Relaxed crystal structures

K3In2Te4 (Pnnm), relaxed in r2SCAN+rVV10:
{"group": "Pnnm", "cell": {"a": 7.389, "b": 17.992, "c": 5.11}, "sites": [["K", "2a", 0, 0, 0], ["K", "4g", 0.2487, 0.1978, 0], ["In", "4g", 0.1407, 0.4105, 0], ["Te", "4g", 0.2415, 0.5648, 0], ["Te", "4g", 0.2655, 0.8406, 0]]}

K3In2Te4 (P1), relaxed in r2SCAN+rVV10:
{"group": "P1", "cell": {"a": 12.075, "b": 10.436, "c": 11.132, "alpha": 61.17, "beta": 92.3, "gamma": 46.16}, "sites": [["In", "1a", 0.1665, 0.9507, 0.0246], ["In", "1a", 0.7705, 0.1016, 0.9597], ["In", "1a", 0.4908, 0.9055, 0.0796], ["In", "1a", 0.3405, 0.3425, 0.8604], ["Te", "1a", 0.7694, 0.4242, 0.8073], ["Te", "1a", 0.1612, 0.6476, 0.1409], ["Te", "1a", 0.3205, 0.908, 0.2612], ["Te", "1a", 0.5388, 0.2404, 0.7038], ["Te", "1a", 0.3428, 0.9129, 0.8644], ["Te", "1a", 0.5554, 0.2726, 0.0762], ["Te", "1a", 0.8857, 0.4732, 0.3137], ["Te", "1a", -0.0391, 0.8164, 0.5943], ["K", "1a", -0.052, 0.5845, -0.0373], ["K", "1a", 0.1359, 0.4718, 0.4868], ["K", "1a", 0.794, 0.26, 0.5835], ["K", "1a", 0.2926, 0.7992, 0.6199], ["K", "1a", 0.6537, -0.1465, 0.4294], ["K", "1a", -0.1725, 0.2655, 0.188]]}

K3In2Te4 (Pnnm), relaxed in r2SCANh:
{"group": "Pnnm", "cell": {"a": 7.559, "b": 18.186, "c": 5.118}, "sites": [["K", "2a", 0, 0, 0], ["K", "4g", 0.2521, 0.1974, 0], ["In", "4g", 0.1373, 0.4108, 0], ["Te", "4g", 0.2349, 0.5632, 0], ["Te", "4g", 0.2694, 0.8424, 0]]}

K3In2Te4 (P1), relaxed in r2SCANh:
{"group": "P1", "cell": {"a": 12.217, "b": 10.574, "c": 11.274, "alpha": 61.07, "beta": 92.35, "gamma": 46.49}, "sites": [["In", "1a", 0.1665, 0.9507, 0.0246], ["In", "1a", 0.7775, 0.0946, 0.9611], ["In", "1a", 0.498, 0.8936, 0.0836], ["In", "1a", 0.358, 0.3187, 0.8689], ["Te", "1a", 0.7764, 0.4107, 0.8079], ["Te", "1a", 0.1608, 0.6519, 0.1436], ["Te", "1a", 0.3217, 0.9083, 0.256], ["Te", "1a", 0.5538, 0.2193, 0.715], ["Te", "1a", 0.3479, 0.9018, 0.8733], ["Te", "1a", 0.5681, 0.2547, 0.0793], ["Te", "1a", 0.8861, 0.4657, 0.3166], ["Te", "1a", -0.0133, 0.7859, 0.6073], ["K", "1a", -0.0342, 0.5727, -0.0267], ["K", "1a", 0.1549, 0.4465, 0.4958], ["K", "1a", 0.7843, 0.2623, 0.5737], ["K", "1a", 0.2983, 0.7883, 0.6258], ["K", "1a", 0.6888, -0.1864, 0.4414], ["K", "1a", -0.1728, 0.2646, 0.1857]]}

Dy2InTe (R-3m), relaxed in r2SCAN+rVV10:
{"group": "R-3m", "cell": {"a": 4.128, "c": 23.385}, "sites": [["In", "3a", 0, 0, 0], ["Te", "3b", 0, 0, 0.5], ["Dy", "6c", 0, 0, 0.2494]]}
